Relaxed point defects in TeZr8Ba9O27 (Cm)

Each is one defect in a periodic cell, named by the atoms that it adds and removes. Nearby atoms may have rearranged, and its site needn't be the most stable one. Unless it was free, the lattice is the bulk crystal's, which may come from another functional.

Ba in place of one O atom (Ba19O53Te2Zr16, charge -2), loosely relaxed in r2SCAN:
90
Lattice="-0.0285 0 8.4712 8.9294 -8.9343 -0.0223 8.9294 8.9343 -0.0223" pbc="T T T"
Te 9.597 -7.686 -0.024
O 4.481 -4.456 0.004
Zr 8.95 -2.977 -0.011
O 7.41 -1.505 0.019
O 13.365 -1.51 -0.006
O 10.378 -1.447 -0.023
Zr 11.924 -0.021 -0.017
Zr 5.913 0.076 -0.009
O 7.609 1.325 -0.01
O 10.435 1.456 -0.002
O 4.92 1.852 -0.008
Zr 8.916 2.931 -0.011
Zr 5.947 -5.928 0.056
O 7.472 -4.473 0.099
Zr 2.971 -2.973 0.071
O 4.463 -1.461 0.142
O 13.326 1.521 0.092
O 10.467 4.327 0.056
O 16.14 1.423 0.386
O 10.335 7.111 0.481
Ba 8.057 7.967 1.151
O 6.022 5.959 1.949
O 11.879 -5.949 2.01
Ba 11.916 -2.967 2.034
Ba 5.96 -2.891 2.058
O 8.929 -2.914 2.123
O 5.933 0.045 2.134
Ba 8.914 -0.001 2.056
O 11.847 -0.016 2.136
O 8.902 2.864 2.137
Ba 11.85 2.913 2.054
Ba 5.985 3.017 2.094
Ba 3.016 -0.105 2.169
O 14.66 3.182 2.22
O 12.112 5.679 2.23
Ba 8.733 -5.722 2.311
Ba 14.521 0.34 2.37
Ba 9.266 5.47 2.4
Te 8.975 -8.828 3.806
O 13.37 -4.473 3.922
O 7.402 7.412 3.935
O 10.331 -7.27 4.054
Zr 11.894 -5.903 4.117
Zr 5.967 5.976 4.129
O 10.364 -4.402 4.195
O 7.291 -4.255 4.246
Zr 8.882 -2.864 4.229
O 4.497 -1.539 4.239
O 13.391 -1.448 4.168
O 7.491 -1.343 4.206
Zr 5.917 0.023 4.239
O 4.366 1.457 4.226
O 7.494 4.463 4.226
Zr 5.815 -5.798 4.314
Zr 3.077 -3.088 4.312
O 10.439 -1.533 4.295
Zr 11.83 -0.015 4.293
O 10.229 1.285 4.253
O 7.315 1.544 4.293
O 13.208 1.604 4.253
Zr 8.916 2.867 4.31
O 10.562 4.152 4.254
O 10.405 6.906 4.368
O 7.216 -7.12 4.463
O 13.363 4.474 4.863
O 0.001 0.015 5.716
Ba 8.832 -5.775 6.06
Ba 2.774 -0.087 6.055
O 5.644 5.663 6.146
O 11.862 -5.895 6.248
Ba 11.87 -2.998 6.293
O 8.84 -2.942 6.346
Ba 15.052 0.145 6.272
Ba 5.911 2.984 6.274
Ba 8.994 5.992 6.314
O 5.881 -0.035 6.36
Ba 8.877 -0.026 6.426
O 11.887 0.006 6.36
O 8.918 2.907 6.368
O 5.976 -5.974 6.517
O 2.915 -2.868 6.516
Ba 5.907 -2.914 6.49
Ba 11.88 2.96 6.471
O 7.173 7.197 7.59
O 2.633 0.951 8.338
Zr 5.855 5.879 8.302
O 13.272 -4.417 8.363
O 10.458 -4.347 8.424
Zr 3.011 2.994 8.421
O 7.363 4.36 8.428

Ba in place of one O atom (Ba19O53Te2Zr16, charge +1, atomic moments summing to 0.9 μB), loosely relaxed in r2SCAN:
90
Lattice="-0.0285 0 8.4712 8.9294 -8.9343 -0.0223 8.9294 8.9343 -0.0223" pbc="T T T"
O 10.28 -7.301 -0.009
O 7.464 -4.471 -0.018
O 10.418 -4.382 -0.02
Zr 14.81 -3.021 -0.035
Zr 8.917 -2.876 -0.015
O 16.288 -1.415 0.039
Zr 11.828 0.025 -0.027
Te 17.668 0.146 0.045
Zr 11.884 5.965 -0.03
O 10.419 7.357 0.036
O 8.334 -8.292 1.945
Ba 2.948 0.126 1.891
Ba 8.798 5.692 1.877
Ba 9.038 -5.708 2.011
Ba 5.962 -2.918 2.005
Ba 14.674 -0.119 1.992
Ba 11.793 2.999 2.042
O 6.044 -6.036 2.114
O 11.917 -5.905 2.067
Ba 11.898 -2.96 2.144
O 8.906 -2.907 2.085
O 5.866 -0.011 2.085
O 11.869 0.044 2.08
O 8.886 2.943 2.064
O 12.002 5.845 2.073
O 5.891 5.897 2.074
Ba 8.866 0.037 2.154
Ba 5.915 2.936 2.174
Te 9.753 7.674 4.015
O 16.206 -1.439 4.122
Zr 11.879 -5.945 4.208
O 7.497 -4.585 4.2
O 10.509 -4.27 4.187
Zr 3.053 -2.961 4.213
Zr 8.921 -2.925 4.21
O 4.982 -1.965 4.221
O 13.304 -1.541 4.185
O 7.583 -1.367 4.2
O 10.415 -1.429 4.218
O 2.803 -0.913 4.172
Zr 5.869 -0.081 4.212
Zr 11.888 0.009 4.205
O 13.643 1.344 4.193
O 4.446 1.49 4.219
O 7.411 1.467 4.201
O 10.455 1.517 4.207
Zr 8.92 3.005 4.208
Zr 14.7 3.138 4.181
O 13.219 4.306 4.203
O 10.443 4.387 4.179
O 7.433 4.472 4.206
Zr 5.947 5.962 4.217
O 10.24 -7.048 4.275
O 4.481 4.465 4.256
Ba 7.956 -7.928 4.392
O 6.016 -6.001 6.254
Ba 11.885 -2.959 6.261
O 8.888 -2.943 6.333
O 14.849 -2.944 6.336
O 5.882 -0.014 6.324
Ba 8.863 0.023 6.252
O 11.892 0.036 6.321
Ba 5.9 2.943 6.256
O 8.878 2.955 6.321
Ba 11.793 3.014 6.348
O 11.894 5.92 6.303
O 11.878 -5.89 6.351
Ba 5.94 -2.939 6.424
Ba 9.023 -5.685 6.491
Ba 14.64 -0.121 6.477
Ba 2.771 0.111 6.49
Ba 8.821 5.943 6.489
O 17.756 0.009 6.61
O 16.27 1.475 8.161
Zr 11.895 -5.876 8.436
O 4.467 -4.497 8.411
O 13.321 -4.425 8.412
O 4.404 -1.477 8.44
O 7.359 -1.477 8.446
O 13.315 -1.484 8.434
O 10.341 -1.429 8.428
Zr 5.881 0.018 8.425
O 4.394 1.523 8.437
O 7.375 1.467 8.437
O 10.359 1.501 8.418
O 13.347 1.497 8.428
Zr 8.843 2.912 8.41
Zr 14.834 2.991 8.427
O 7.348 4.437 8.404
O 10.359 4.427 8.427

Ba in place of one O atom (Ba19O53Te2Zr16, charge +3, atomic moments summing to 0.7 μB), loosely relaxed in r2SCAN:
90
Lattice="-0.0285 0 8.4712 8.9294 -8.9343 -0.0223 8.9294 8.9343 -0.0223" pbc="T T T"
Zr 11.963 -5.886 -0.024
O 7.45 -4.442 0.008
O 10.422 -4.444 -0.009
Zr 8.923 -2.935 -0.012
O 4.451 -1.465 0.002
O 7.429 -1.466 0.001
Zr 5.947 0.015 -0.011
O 13.4 1.492 0.009
O 4.49 4.448 0.132
O 7.538 4.555 0.118
O 10.392 7.327 0.23
Ba 8.937 -5.742 2.092
O 3.144 -3.136 2.117
O 8.932 -2.964 2.096
Ba 5.947 -2.946 2.105
Ba 11.901 -2.932 2.083
O 14.833 -2.782 2.094
Ba 3.074 -0.013 2.104
O 5.914 0.046 2.103
Ba 8.914 -0.002 2.091
O 11.827 0.05 2.087
Ba 14.407 0.169 2.092
O 8.983 2.724 2.093
O 2.851 2.86 2.106
Ba 12.038 2.875 2.087
O 14.946 2.885 2.084
Ba 6.005 3.004 2.097
Ba 9.612 5.094 2.088
Ba 8.082 7.418 2.12
O 10.372 7.347 3.992
O 4.474 4.443 4.085
O 7.525 4.562 4.086
Zr 11.942 -5.891 4.191
O 7.437 -4.447 4.193
O 10.407 -4.443 4.19
Zr 14.84 -2.967 4.246
Zr 8.907 -2.935 4.203
O 4.436 -1.465 4.212
O 7.415 -1.465 4.198
O 10.373 -1.468 4.231
O 13.29 -1.521 4.212
Zr 5.933 0.015 4.217
O 13.383 1.496 4.163
Te 8.946 -8.663 4.318
Zr 5.93 -5.881 4.26
O 4.521 -4.435 4.261
Zr 3.007 -2.954 4.264
Zr 11.829 -0.009 4.257
O 10.35 1.44 4.331
O 4.411 1.484 4.255
O 7.373 1.527 4.259
Zr 8.896 2.904 4.288
O 10.529 4.328 4.308
O 10.39 -7.394 4.387
O 7.548 -7.324 4.474
O 16.153 -1.367 4.458
O 0.149 -0.018 6.244
O 11.958 -5.826 6.318
Ba 8.963 -5.731 6.331
O 8.88 -2.96 6.33
Ba 11.86 -2.957 6.325
O 2.943 -2.877 6.349
Ba 5.957 -2.929 6.347
O 5.913 -0.027 6.337
Ba 8.859 -0.048 6.333
O 11.921 0.01 6.322
Ba 14.786 0.043 6.324
Ba 3.06 0.052 6.341
Ba 5.898 2.954 6.341
O 8.783 3.021 6.328
Ba 11.891 2.985 6.324
O 14.807 3.013 6.319
O 5.815 5.762 6.349
Ba 8.897 6.013 6.344
O 10.397 -7.391 8.234
O 7.55 -7.304 8.194
O 16.121 -1.364 8.194
O 10.343 1.443 8.322
Te 8.95 -8.65 8.351
Zr 5.919 -5.882 8.424
O 4.503 -4.443 8.438
Zr 2.995 -2.956 8.434
Zr 14.831 -2.963 8.412
O 10.355 -1.468 8.422
O 13.266 -1.53 8.431
Zr 11.816 -0.016 8.388
O 4.401 1.487 8.426
O 7.363 1.521 8.406
Zr 8.881 2.896 8.368
O 10.517 4.324 8.35

Ba in place of one O atom (Ba19O53Te2Zr16, charge -1, atomic moments summing to 0.7 μB), loosely relaxed in r2SCAN:
90
Lattice="-0.0285 0 8.4712 8.9294 -8.9343 -0.0223 8.9294 8.9343 -0.0223" pbc="T T T"
Te 9.642 -7.694 -0.017
Zr 5.964 -5.951 0.046
O 13.302 -4.392 -0.033
Zr 8.934 -2.963 -0.01
O 7.396 -1.508 0.016
O 13.378 -1.48 0.018
Zr 11.891 -0.015 -0.029
Zr 5.904 0.072 -0.007
O 7.612 1.314 -0.011
O 4.943 1.873 -0.012
O 10.477 4.312 0.046
O 7.4 4.36 -0.012
Zr 11.899 5.947 0.022
O 7.476 -4.49 0.07
O 4.448 -1.471 0.089
O 13.317 1.526 0.059
O 16.142 1.393 0.345
O 10.348 7.107 0.451
Ba 8.131 7.997 1.208
O 11.84 -5.955 2.045
Ba 11.895 -2.962 2.046
O 6.087 6.023 1.981
Ba 5.941 -2.923 2.074
O 8.922 -2.915 2.123
O 5.899 0.033 2.13
Ba 8.904 0.003 2.069
O 11.81 0.009 2.131
O 8.925 2.844 2.136
Ba 11.879 2.917 2.068
Ba 5.986 3.006 2.103
Ba 2.992 -0.134 2.207
O 14.714 3.114 2.207
O 12.098 5.685 2.193
Ba 8.797 -5.674 2.276
Ba 14.444 0.254 2.279
Ba 9.223 5.421 2.295
Te 8.85 -8.769 4.007
O 16.274 -1.427 4.042
O 4.451 4.454 3.966
Zr 11.894 -5.908 4.141
Zr 14.877 -2.954 4.129
O 13.34 -1.49 4.145
O 10.293 -7.287 4.172
O 10.379 -4.391 4.212
O 7.333 -4.333 4.248
Zr 8.879 -2.868 4.23
O 4.488 -1.551 4.245
O 7.452 -1.382 4.206
Zr 5.907 0.014 4.237
O 4.353 1.448 4.235
O 7.493 4.488 4.212
O 10.422 7.134 4.161
Zr 5.863 -5.869 4.313
O 10.398 -1.498 4.293
Zr 11.826 -0.018 4.29
O 10.286 1.357 4.284
O 7.331 1.529 4.278
O 13.286 1.543 4.253
Zr 8.903 2.879 4.305
O 10.509 4.251 4.253
Zr 11.955 5.872 4.262
O 7.377 -7.258 4.367
O 13.385 4.446 4.636
O 8.898 8.914 5.85
Ba 8.865 -5.729 6.12
Ba 2.836 -0.071 6.105
O 14.592 -3.235 6.153
O 11.89 -5.877 6.278
Ba 11.872 -2.989 6.315
O 8.83 -2.936 6.345
Ba 14.967 0.09 6.337
Ba 5.919 2.992 6.284
Ba 8.967 6.047 6.266
O 5.87 -0.03 6.356
Ba 8.86 -0.027 6.411
O 11.903 -0.016 6.354
O 8.894 2.925 6.358
Ba 11.882 2.969 6.432
O 11.804 6.03 6.42
O 6.006 -6.009 6.457
Ba 5.9 -2.929 6.45
O 7.198 7.205 7.674
O 4.468 -4.467 8.433
O 10.444 -4.347 8.427
O 10.34 -1.444 8.442
O 2.675 0.956 8.386
O 10.4 1.457 8.427
Zr 8.886 2.917 8.439
Zr 3.027 3.002 8.441
Zr 5.875 5.89 8.352

Ba in place of one Zr atom (Ba19O54Te2Zr15, charge -2), loosely relaxed in r2SCAN:
90
Lattice="-0.0285 0 8.4712 8.9294 -8.9343 -0.0223 8.9294 8.9343 -0.0223" pbc="T T T"
O 7.329 -4.374 0.004
O 4.54 -1.59 0.009
O 10.392 -1.417 -0.006
Zr 11.911 -0.013 -0.02
O 7.521 1.453 0.004
O 10.48 1.537 0.024
Zr 8.929 2.967 -0.008
O 13.337 4.411 -0.016
Zr 5.97 5.967 0.028
Ba 2.761 2.761 0.08
O 4.667 1.329 0.408
O 10.227 -4.274 0.469
O 7.362 7.352 0.63
O 0.737 0.72 1.488
Ba 8.792 -5.813 2.148
Ba 5.939 -2.994 2.111
Ba 11.891 -3.023 2.113
Ba 8.924 0.009 2.098
O 11.948 0.034 2.107
Ba 14.81 -0.028 2.079
Ba 5.885 2.989 2.119
O 8.957 3.02 2.114
Ba 11.887 2.95 2.074
O 14.842 2.96 2.081
Ba 8.91 5.873 2.092
O 11.887 5.927 2.084
O 8.657 -2.732 2.167
O 6.119 -0.215 2.191
Ba 3.133 -0.134 2.155
O 5.713 5.718 2.173
O 12.206 -5.601 2.37
O 7.37 7.361 3.903
O 10.265 -4.466 4.029
Te 8.889 8.886 4.024
O 7.398 -7.413 4.22
O 7.349 -4.429 4.212
Zr 8.912 -2.946 4.211
O 4.471 -1.548 4.217
O 10.39 -1.469 4.21
Zr 5.989 -0.018 4.242
Zr 11.885 -0.018 4.228
O 7.429 1.485 4.216
O 10.408 1.485 4.194
O 13.367 1.483 4.247
Zr 8.906 2.956 4.231
Zr 14.828 2.974 4.2
O 13.334 4.422 4.161
Zr 5.91 5.915 4.243
Zr 11.894 5.89 4.191
O 10.43 7.414 4.166
O 13.368 -1.49 4.272
O 1.453 1.413 4.274
O 4.415 1.405 4.273
Zr 2.947 2.942 4.284
O 10.407 4.444 4.267
O 7.46 4.458 4.285
O 7.424 -1.469 4.536
O 4.536 4.437 4.554
O 8.645 8.622 5.846
Ba 8.866 -5.908 6.18
O 11.596 -5.576 6.166
Ba 3.002 -0.16 6.208
O 5.882 -5.901 6.328
O 2.997 -2.986 6.328
Ba 5.942 -2.995 6.344
Ba 14.86 -0.01 6.298
O 11.843 0.053 6.336
O 8.927 2.923 6.343
Ba 11.876 2.954 6.348
Ba 8.906 5.922 6.31
O 9.002 -3.08 6.361
Ba 11.933 -3.026 6.38
Ba 8.929 0.004 6.36
O 5.828 0.08 6.38
Ba 5.913 3.005 6.416
O 6.184 6.197 6.375
O 1.22 1.168 7.407
O 4.593 4.528 8.207
O 7.463 -1.435 8.341
Te 0.044 0.041 8.331
O 7.45 -7.332 8.405
Zr 5.922 -5.952 8.445
Zr 8.869 -2.944 8.443
O 1.55 -1.474 8.448
O 13.374 -1.456 8.426
Zr 5.963 -0.037 8.449
O 13.39 1.48 8.413
O 7.478 4.475 8.442
O 10.395 4.472 8.406
Zr 11.888 5.927 8.432

Ba in place of one Te atom (Ba19O54TeZr16, charge -2), loosely relaxed in r2SCAN:
90
Lattice="-0.0285 0 8.4712 8.9294 -8.9343 -0.0223 8.9294 8.9343 -0.0223" pbc="T T T"
O 4.474 -1.477 -0.002
O 10.373 -1.451 0.038
Zr 11.899 0.005 -0.025
Zr 14.845 3.012 -0.027
O 10.489 4.341 0.016
O 7.443 4.433 -0.015
Zr 11.914 5.933 -0.029
O 10.577 -7.274 0.402
O 16.099 -1.627 0.496
O 16.153 1.686 0.559
Ba 8.942 -5.878 2.07
O 12.115 -5.698 2.131
O 14.58 -3.257 2.145
O 2.955 -2.958 2.116
Ba 5.919 -2.964 2.098
O 8.892 -2.999 2.09
Ba 11.872 -2.966 2.065
Ba 3.108 0.045 2.051
O 6.005 0.011 2.098
Ba 8.911 0.005 2.079
O 11.948 0.041 2.091
O 8.91 2.916 2.098
Ba 5.945 2.963 2.073
Ba 11.883 3.005 2.091
O 14.581 3.249 2.11
Ba 8.888 5.901 2.067
O 0.643 -0.541 2.203
Ba 14.875 0.011 2.162
O 7.419 -7.135 3.939
O 1.58 1.442 3.885
O 10.402 -1.476 4.143
Te 0.198 -0.007 4.072
Zr 5.908 -5.906 4.187
O 10.341 -4.502 4.24
Zr 8.891 -2.949 4.203
O 4.475 -1.492 4.211
O 7.451 -1.451 4.198
O 13.374 -1.485 4.244
Zr 5.952 0.003 4.222
Zr 11.874 0.009 4.198
O 7.484 1.424 4.249
O 4.498 1.519 4.217
O 10.426 1.508 4.214
Zr 2.987 2.999 4.209
Zr 8.892 2.963 4.205
O 7.303 4.296 4.231
O 10.32 4.525 4.198
Zr 5.898 5.898 4.21
O 7.443 7.138 4.153
O 7.329 -4.319 4.284
Zr 2.967 -2.974 4.256
O 13.394 1.465 4.267
O 13.288 4.478 4.251
O 13.302 -4.483 4.535
O 1.529 -1.433 4.534
O 9.228 -8.454 5.982
Ba 8.881 -5.867 6.223
Ba 14.758 -0.006 6.23
Ba 8.902 5.873 6.249
O 3.096 -3.11 6.306
Ba 5.902 -2.979 6.345
Ba 11.866 -2.963 6.337
O 8.949 -2.886 6.319
O 5.949 -0.015 6.333
Ba 8.909 0.012 6.341
O 11.87 -0.035 6.313
O 2.799 2.813 6.339
O 14.927 2.888 6.327
Ba 5.929 2.964 6.349
O 8.93 2.988 6.327
Ba 11.892 2.994 6.333
O 14.959 -2.87 6.359
Ba 2.98 -0.019 6.374
O 10.435 7.147 8.009
Ba 17.741 0.017 8.302
O 4.441 4.44 8.274
Zr 11.88 -5.927 8.413
O 4.442 -4.448 8.378
O 7.409 -4.43 8.388
O 10.42 -4.392 8.402
Zr 8.891 -2.964 8.432
Zr 14.805 -3.01 8.432
O 13.263 -1.541 8.406
Zr 5.936 0.005 8.444
O 10.351 1.441 8.436
O 7.436 1.461 8.421
O 13.317 1.498 8.369
Zr 8.911 2.969 8.443
O 7.41 -1.482 8.451
O 4.49 1.515 8.455

Ba in place of one Te atom (Ba19O54TeZr16, charge -1, atomic moments summing to 0.9 μB), loosely relaxed in r2SCAN:
90
Lattice="-0.0285 0 8.4712 8.9294 -8.9343 -0.0223 8.9294 8.9343 -0.0223" pbc="T T T"
Zr 2.999 -2.999 0.005
O 4.522 -1.505 0.018
O 10.391 -1.462 0.016
O 4.528 1.514 -0.002
O 7.419 4.406 -0.009
O 10.439 4.414 0.004
O 1.663 1.661 0.434
O 7.243 -7.245 0.507
O 7.253 7.256 0.483
Ba 8.942 -5.896 2.07
O 5.701 -5.71 2.117
Ba 5.939 -2.971 2.088
O 8.9 -3.007 2.089
Ba 11.896 -2.97 2.06
O 2.921 -2.925 2.122
Ba 3.076 0.045 2.08
O 5.996 0.011 2.108
Ba 8.925 0.002 2.066
O 11.928 0.027 2.084
Ba 14.82 -0.008 2.069
O 8.912 2.931 2.102
Ba 5.948 2.98 2.082
Ba 11.892 2.989 2.075
Ba 8.883 5.855 2.083
O 12.087 -5.737 2.16
O 14.641 -3.189 2.16
O 0.485 -0.47 2.265
O 7.377 -7.368 3.842
Zr 5.93 -5.941 4.148
O 10.395 -1.479 4.147
Te 0.061 -0.054 4.11
O 1.517 1.443 4.12
O 7.463 7.387 4.115
O 4.425 -4.442 4.238
Zr 8.909 -2.961 4.198
O 4.424 -1.456 4.22
O 7.42 -1.491 4.214
O 13.385 -1.477 4.248
Zr 5.951 0.004 4.218
Zr 11.878 0.009 4.19
O 4.48 1.511 4.218
O 10.409 1.498 4.206
O 13.369 1.492 4.247
Zr 2.993 3.001 4.224
Zr 8.913 2.966 4.21
O 7.402 4.432 4.217
O 10.37 4.499 4.206
Zr 5.92 5.929 4.217
O 10.388 -4.477 4.254
O 7.42 -4.446 4.261
Zr 2.976 -2.988 4.264
O 7.447 1.47 4.254
O 13.366 -4.462 4.485
O 1.432 -1.441 4.583
O 8.665 -8.645 5.95
Ba 8.9 -5.875 6.242
Ba 14.79 0.014 6.222
O 6.018 -6.042 6.311
O 3.106 -3.13 6.298
Ba 5.925 -2.99 6.339
Ba 11.871 -2.959 6.337
O 8.941 -2.923 6.313
Ba 3.035 -0.018 6.349
O 5.923 -0.009 6.334
Ba 8.912 0.002 6.345
O 11.839 -0.029 6.307
O 8.923 2.992 6.328
Ba 11.9 2.985 6.322
Ba 8.931 5.874 6.325
O 2.851 2.845 6.36
Ba 5.946 2.967 6.36
O 6.065 6.067 6.36
O 1.645 -1.661 7.998
Ba 17.781 0.019 8.31
O 4.439 4.462 8.344
Zr 5.896 -5.924 8.435
Zr 11.9 -5.926 8.425
O 4.436 -4.455 8.393
O 7.401 -4.419 8.382
O 10.416 -4.41 8.404
Zr 8.899 -2.97 8.431
Zr 14.823 -3.003 8.419
O 7.437 -1.469 8.444
O 13.309 -1.51 8.403
Zr 11.87 0.005 8.425
O 7.447 1.457 8.422
O 10.369 1.467 8.442
O 13.317 1.506 8.369
Zr 8.907 2.964 8.448
Zr 5.943 -0.003 8.454

Zr in place of one O atom (Ba18O53Te2Zr17, charge +2), loosely relaxed in r2SCAN:
90
Lattice="-0.0285 0 8.4712 8.9294 -8.9343 -0.0223 8.9294 8.9343 -0.0223" pbc="T T T"
Zr 11.973 -5.856 0
O 7.438 -4.423 0.006
O 7.394 -1.482 0.001
O 4.337 -1.43 0.002
Zr 5.908 -0.003 -0.015
O 13.385 1.513 -0.013
Zr 6.031 5.971 0.018
Te 8.968 -8.687 0.089
O 10.457 -7.278 0.106
O 13.411 -1.521 0.098
O 4.553 4.534 0.082
O 16.305 -1.334 0.222
O 10.255 7.117 0.441
Ba 8.914 -5.724 2.048
Ba 9.384 5.112 2.026
O 11.978 -5.832 2.104
Ba 5.907 -2.956 2.098
O 8.949 -2.956 2.097
Ba 11.855 -2.921 2.099
Ba 3.004 -0.021 2.088
O 5.878 0.025 2.101
Ba 8.906 -0.039 2.106
O 11.812 0.017 2.096
Ba 14.524 0.238 2.076
O 8.889 2.648 2.097
Ba 5.991 2.932 2.111
Ba 11.951 2.874 2.087
O 14.822 3.021 2.1
O 12.1 5.651 2.064
O 6.434 6.077 2.145
Zr 8.175 7.597 2.224
O 10.157 7.034 3.602
Te 8.899 -8.532 4.067
O 10.318 -7.213 4.097
O 13.367 -1.539 4.101
O 16.247 -1.31 4.139
Zr 11.959 -5.836 4.191
O 7.42 -4.43 4.194
O 10.442 -4.379 4.231
Zr 8.898 -2.947 4.224
O 7.36 -1.49 4.201
O 4.292 -1.424 4.182
Zr 5.877 -0.006 4.22
Zr 11.872 -0.034 4.246
O 13.387 1.497 4.196
O 4.539 4.512 4.189
Zr 5.998 5.979 4.242
Zr 11.824 5.955 4.161
Zr 5.886 -5.842 4.26
O 10.381 -1.48 4.264
O 10.365 1.375 4.321
O 4.376 1.499 4.252
O 7.336 1.47 4.266
Zr 8.903 2.848 4.283
O 10.498 4.245 4.275
O 7.496 4.461 4.287
O 7.508 -7.264 4.439
O 4.47 -4.409 4.366
O 0.199 -0.011 5.882
O 11.928 -5.866 6.329
O 8.857 -2.966 6.335
Ba 5.891 -2.931 6.337
Ba 11.895 -2.945 6.334
O 2.761 -2.78 6.315
O 14.985 -2.838 6.348
O 5.842 -0.051 6.336
Ba 8.857 -0.062 6.322
O 12.029 -0.082 6.331
Ba 14.92 0.069 6.346
O 8.844 2.828 6.327
Ba 5.952 2.967 6.342
Ba 11.884 2.951 6.317
O 14.856 2.98 6.326
Ba 8.941 6.044 6.304
Ba 8.94 -5.82 6.372
Ba 2.98 0.094 6.36
O 4.484 -4.406 8.303
O 10.361 1.374 8.346
O 10.504 4.247 8.332
O 7.49 -7.266 8.428
Zr 5.895 -5.873 8.431
O 10.412 -4.402 8.442
Zr 8.884 -2.931 8.443
O 10.393 -1.495 8.401
Zr 11.87 -0.036 8.414
O 4.421 1.528 8.444
O 7.35 1.46 8.394
Zr 8.898 2.833 8.358
O 7.479 4.449 8.405
Zr 11.843 5.944 8.43

Zr in place of one O atom (Ba18O53Te2Zr17, charge +4), loosely relaxed in r2SCAN:
90
Lattice="-0.0285 0 8.4712 8.9294 -8.9343 -0.0223 8.9294 8.9343 -0.0223" pbc="T T T"
O 7.423 -4.405 0.007
O 10.42 -4.41 0.001
Zr 8.925 -2.913 -0.016
O 4.352 -1.451 0.019
O 10.439 -1.475 -0.026
O 13.495 -1.451 -0.001
Zr 5.993 5.942 0.032
Zr 11.851 5.943 0.018
O 7.505 7.328 0.636
O 10.331 7.332 0.621
Zr 8.921 7.768 2.046
O 5.908 -5.912 2.125
O 11.924 -5.914 2.103
Ba 8.92 -5.671 2.065
Ba 5.921 -2.93 2.112
O 8.915 -2.942 2.1
Ba 11.91 -2.932 2.095
O 5.906 0.003 2.109
Ba 8.917 -0.047 2.102
O 11.928 0.003 2.093
Ba 3.2 0.125 2.088
Ba 14.637 0.124 2.073
O 8.918 2.69 2.105
Ba 5.924 2.898 2.114
Ba 11.908 2.903 2.099
Ba 8.916 5.082 2.105
O 5.804 5.666 2.106
O 12.028 5.667 2.09
O 7.503 7.37 3.541
O 10.339 7.384 3.53
Te 8.908 -8.526 4.191
Zr 11.964 -5.824 4.232
O 7.429 -4.446 4.204
O 10.396 -4.438 4.196
Zr 8.911 -2.927 4.212
O 4.344 -1.453 4.202
O 7.39 -1.492 4.227
O 10.431 -1.49 4.219
O 13.484 -1.448 4.179
Zr 5.913 -0.02 4.242
Zr 11.907 -0.019 4.228
O 4.406 1.505 4.239
O 13.41 1.507 4.216
Zr 5.99 5.96 4.167
Zr 11.834 5.957 4.152
Zr 5.857 -5.827 4.255
O 13.404 -4.407 4.335
O 7.391 1.432 4.276
O 10.428 1.432 4.272
Zr 8.91 2.801 4.31
O 7.447 4.395 4.254
O 10.374 4.395 4.25
O 7.454 -7.356 4.423
O 10.349 -7.333 4.392
O 4.419 -4.409 4.356
O 8.934 8.64 5.87
O 5.923 -5.904 6.35
O 11.878 -5.905 6.328
Ba 8.904 -5.672 6.342
Ba 5.883 -2.925 6.345
O 8.903 -2.944 6.334
Ba 11.921 -2.924 6.327
Ba 8.904 -0.083 6.337
O 5.841 -0.039 6.343
O 11.97 -0.043 6.327
Ba 3.027 0.059 6.348
Ba 14.776 0.059 6.336
O 8.901 2.861 6.339
Ba 5.936 2.976 6.342
Ba 11.87 2.977 6.327
Ba 8.905 5.843 6.344
O 6.164 6.164 6.338
O 11.646 6.162 6.321
O 4.404 -4.405 8.339
O 13.385 -4.408 8.314
Te 8.887 -8.504 8.37
O 10.351 -7.26 8.388
O 7.434 -7.248 8.427
Zr 5.846 -5.829 8.447
Zr 11.943 -5.831 8.422
Zr 5.898 -0.016 8.445
Zr 11.892 -0.016 8.43
O 7.38 1.433 8.405
O 10.414 1.437 8.395
O 13.381 1.521 8.437
Zr 8.895 2.812 8.373
O 7.419 4.382 8.429
O 10.364 4.387 8.42
O 7.378 -1.477 8.452
O 4.406 1.519 8.456
